Relaxed structures: Mg2Ga2S2Se3

Sheets with different numbers of (0001) layers were taken from layered Mg2Ga2S2Se3, stacked as in the bulk. Indices refer to the conventional cell of the ordered crystal (P-3m1). Each sheet stands free in vacuum, and its atoms and in-plane lattice relaxed.

Mg2Ga2S2Se3 (P-3m1), relaxed in rVV10 (our DFT code):
{"group": "P-3m1", "cell": {"a": 3.886, "c": 15.738}, "sites": [["Ga", "2d", "1/3", "2/3", 0.6742], ["Mg", "2d", "1/3", "2/3", 0.1037], ["S", "2d", "1/3", "2/3", 0.8157], ["Se", "1a", 0, 0, 0], ["Se", "2d", "1/3", "2/3", 0.398]]}

A sheet of Mg2Ga2S2Se3 (P-3m1), 1 layer, relaxed in r2SCAN+D3(BJ) (our DFT code):
9
Lattice="3.8133 0 0 -1.9067 3.3024 0 0 0 25.5295" pbc="T T F"
Se 0 2.202 6.59
Ga 1.907 1.101 7.695
S 1.907 1.101 9.879
Mg 0 2.202 11.164
Se 0 0 12.765
Mg 1.907 1.101 14.365
S 0 2.202 15.65
Ga 0 2.202 17.834
Se 1.907 1.101 18.94

A sheet of Mg2Ga2S2Se3 (P-3m1), 1 layer, relaxed in rVV10 (our DFT code):
9
Lattice="3.8825 0 0 -1.9412 3.3623 0 0 0 25.5295" pbc="T T F"
Se 0 2.242 6.495
Ga 1.941 1.121 7.635
S 1.941 1.121 9.861
Mg 0 2.242 11.131
Se 0 0 12.765
Mg 1.941 1.121 14.398
S 0 2.242 15.668
Ga 0 2.242 17.895
Se 1.941 1.121 19.034

A sheet of Mg2Ga2S2Se3 (P-3m1), 1 layer, relaxed in r2SCAN+rVV10 (our DFT code):
9
Lattice="3.8162 0 0 -1.9081 3.3049 0 0 0 25.5295" pbc="T T F"
Se 0 2.203 6.577
Ga 1.908 1.102 7.683
S 1.908 1.102 9.869
Mg 0 2.203 11.159
Se 0 0 12.765
Mg 1.908 1.102 14.371
S 0 2.203 15.661
Ga 0 2.203 17.847
Se 1.908 1.102 18.952

A sheet of Mg2Ga2S2Se3 (P-3m1), 1 layer, relaxed in HSE06+D3 (VASP):
9
Lattice="3.8116 0 0 -1.9058 3.301 0 0 0 25.5295" pbc="T T F"
Se 0 2.201 6.598
Ga 1.906 1.1 7.708
S 1.906 1.1 9.893
Mg 0 2.201 11.167
Se 0 0 12.765
Mg 1.906 1.1 14.362
S 0 2.201 15.636
Ga 0 2.201 17.821
Se 1.906 1.1 18.931

A sheet of Mg2Ga2S2Se3 (P-3m1), 2 layers, relaxed in r2SCAN+D3(BJ) (our DFT code):
18
Lattice="3.8131 0 0 -1.9066 3.3023 0 0 0 41.269" pbc="T T F"
Se 0 2.202 6.626
Ga 1.907 1.101 7.731
S 1.907 1.101 9.915
Mg 0 2.202 11.201
Se 0 0 12.801
Mg 1.907 1.101 14.402
S 0 2.202 15.686
Ga 0 2.202 17.87
Se 1.907 1.101 18.972
Se 0 2.202 22.297
Ga 1.907 1.101 23.399
S 1.907 1.101 25.583
Mg 0 2.202 26.867
Se 0 0 28.468
Mg 1.907 1.101 30.068
S 0 2.202 31.353
Ga 0 2.202 33.538
Se 1.907 1.101 34.643

A sheet of Mg2Ga2S2Se3 (P-3m1), 2 layers, relaxed in rVV10 (our DFT code):
18
Lattice="3.8844 0 0 -1.9422 3.364 0 0 0 41.269" pbc="T T F"
Se 0 2.243 6.51
Ga 1.942 1.121 7.649
S 1.942 1.121 9.876
Mg 0 2.243 11.144
Se 0 0 12.776
Mg 1.942 1.121 14.409
S 0 2.243 15.676
Ga 0 2.243 17.902
Se 1.942 1.121 19.04
Se 0 2.243 22.229
Ga 1.942 1.121 23.367
S 1.942 1.121 25.593
Mg 0 2.243 26.86
Se 0 0 28.493
Mg 1.942 1.121 30.125
S 0 2.243 31.393
Ga 0 2.243 33.62
Se 1.942 1.121 34.759

A sheet of Mg2Ga2S2Se3 (P-3m1), 2 layers, relaxed in r2SCAN+rVV10 (our DFT code):
18
Lattice="3.8185 0 0 -1.9092 3.3069 0 0 0 41.269" pbc="T T F"
Se 0 2.205 6.616
Ga 1.909 1.102 7.721
S 1.909 1.102 9.908
Mg 0 2.205 11.196
Se 0 0 12.802
Mg 1.909 1.102 14.408
S 0 2.205 15.695
Ga 0 2.205 17.881
Se 1.909 1.102 18.985
Se 0 2.205 22.284
Ga 1.909 1.102 23.388
S 1.909 1.102 25.574
Mg 0 2.205 26.861
Se 0 0 28.467
Mg 1.909 1.102 30.073
S 0 2.205 31.361
Ga 0 2.205 33.548
Se 1.909 1.102 34.653

A sheet of Mg2Ga2S2Se3 (P-3m1), 2 layers, relaxed in HSE06+D3 (VASP):
18
Lattice="3.8151 0 0 -1.9075 3.304 0 0 0 41.269" pbc="T T F"
Se 0 2.203 6.58
Ga 1.908 1.101 7.687
S 1.908 1.101 9.872
Mg 0 2.203 11.15
Se 0 0 12.747
Mg 1.908 1.101 14.345
S 0 2.203 15.622
Ga 0 2.203 17.806
Se 1.908 1.101 18.908
Se 0 2.203 22.361
Ga 1.908 1.101 23.463
S 1.908 1.101 25.647
Mg 0 2.203 26.924
Se 0 0 28.522
Mg 1.908 1.101 30.119
S 0 2.203 31.397
Ga 0 2.203 33.582
Se 1.908 1.101 34.689
